Relaxed structures from a DFT study of gaseous GeMe3(OiPr); name: isopropoxytrimethylgermane

They can include metastable forms and fragments. An ion may have rearranged or come apart. Learned potentials proposed many of the starting structures.

The neutral form of GeMe3(OiPr) (6 C, 1 Ge, 16 H and 1 O atoms, singlet), relaxed in ωB97X-D3(BJ):
24
pbc="F F F"
Ge 0.803 -0.242 0.903
C 0.628 -0.313 2.832
H 1.583 -0.597 3.301
H 0.324 0.669 3.221
H -0.136 -1.052 3.116
C 2.077 1.113 0.32
H 1.809 2.094 0.742
H 3.094 0.856 0.653
H 2.086 1.197 -0.777
C 1.24 -1.976 0.129
H 2.24 -2.303 0.456
H 1.239 -1.927 -0.97
H 0.506 -2.732 0.446
C -1.544 1.763 -1.374
C -1.053 0.352 -1.065
C -2.048 -0.719 -1.5
O -0.826 0.24 0.335
H -0.796 2.507 -1.06
H -2.477 1.962 -0.823
H -1.737 1.892 -2.451
H -0.107 0.19 -1.623
H -2.997 -0.591 -0.955
H -2.252 -0.66 -2.582
H -1.656 -1.723 -1.274

The cation of GeMe3(OiPr) (6 C, 1 Ge, 16 H and 1 O atoms, charge +1, doublet), relaxed in ωB97X-D3(BJ):
24
pbc="F F F"
Ge 1.16 -0.454 0.655
C 0.773 -0.004 2.486
H 1.709 -0.073 3.063
H 0.387 1.021 2.576
H 0.049 -0.712 2.914
C 2.07 0.876 -0.399
H 1.621 1.873 -0.289
H 3.108 0.937 -0.033
H 2.109 0.598 -1.462
C 1.594 -2.293 0.289
H 2.602 -2.493 0.685
H 1.6 -2.493 -0.791
H 0.883 -2.967 0.788
C -1.716 1.591 -0.149
C -1.198 0.366 -1.005
C -2.33 -0.298 -1.774
O -0.68 -0.476 -0.044
H -0.891 2.078 0.386
H -2.488 1.254 0.555
H -2.148 2.289 -0.881
H -0.392 0.756 -1.653
H -3.127 -0.627 -1.092
H -2.747 0.42 -2.495
H -1.95 -1.169 -2.328

The neutral form of GeMe2(OiPr) (5 C, 1 Ge, 13 H and 1 O atoms, doublet), relaxed in ωB97X-D3(BJ):
20
pbc="F F F"
Ge 1.536 -0.267 0.04
C 2.286 -2.013 -0.423
H 1.669 -2.798 0.041
H 3.32 -2.101 -0.059
H 2.277 -2.154 -1.513
C 1.335 -0.061 1.987
H 0.949 0.932 2.257
H 0.638 -0.83 2.359
H 2.312 -0.202 2.473
C -0.834 1.979 -0.743
C -1.13 0.558 -0.269
C -2.45 0.032 -0.82
O -0.106 -0.341 -0.68
H -0.746 1.998 -1.841
H 0.115 2.346 -0.318
H -1.635 2.672 -0.441
H -1.192 0.562 0.838
H -2.419 0.017 -1.921
H -3.292 0.667 -0.5
H -2.631 -0.994 -0.467

The cation of GeMe2(OiPr) (5 C, 1 Ge, 13 H and 1 O atoms, charge +1, singlet), relaxed in ωB97X-D3(BJ):
20
pbc="F F F"
Ge 1.16 -0.822 0.369
C 2.374 -2.027 -0.462
H 2.467 -2.936 0.152
H 3.366 -1.553 -0.525
H 2.01 -2.279 -1.467
C 1.216 -0.107 2.138
H 1.119 0.988 2.096
H 0.365 -0.51 2.712
H 2.156 -0.386 2.633
C -0.762 1.958 -0.74
C -1.195 0.577 -0.282
C -2.471 0.082 -0.935
O -0.135 -0.379 -0.641
H -0.602 1.969 -1.829
H 0.17 2.277 -0.244
H -1.541 2.696 -0.496
H -1.307 0.56 0.817
H -2.36 0.067 -2.029
H -3.303 0.755 -0.678
H -2.726 -0.93 -0.59

The anion of GeMe2(OiPr) (5 C, 1 Ge, 13 H and 1 O atoms, charge -1, singlet), relaxed in ωB97X-D3(BJ):
20
pbc="F F F"
Ge -1.069 -0.834 -0.977
C 0.006 -1.365 -2.607
H -0.407 -2.292 -3.048
H 1.06 -1.546 -2.328
H -0.022 -0.577 -3.379
C -0.506 -2.448 0.13
H 0.596 -2.535 0.149
H -0.924 -3.37 -0.318
H -0.871 -2.383 1.17
C 0.951 2.481 0.505
C -0.115 1.381 0.521
C -0.352 0.866 1.948
O 0.278 0.355 -0.335
H 1.096 2.846 -0.524
H 0.67 3.335 1.148
H 1.914 2.075 0.86
H -1.074 1.833 0.175
H -1.152 0.109 1.943
H 0.567 0.387 2.329
H -0.644 1.68 2.637
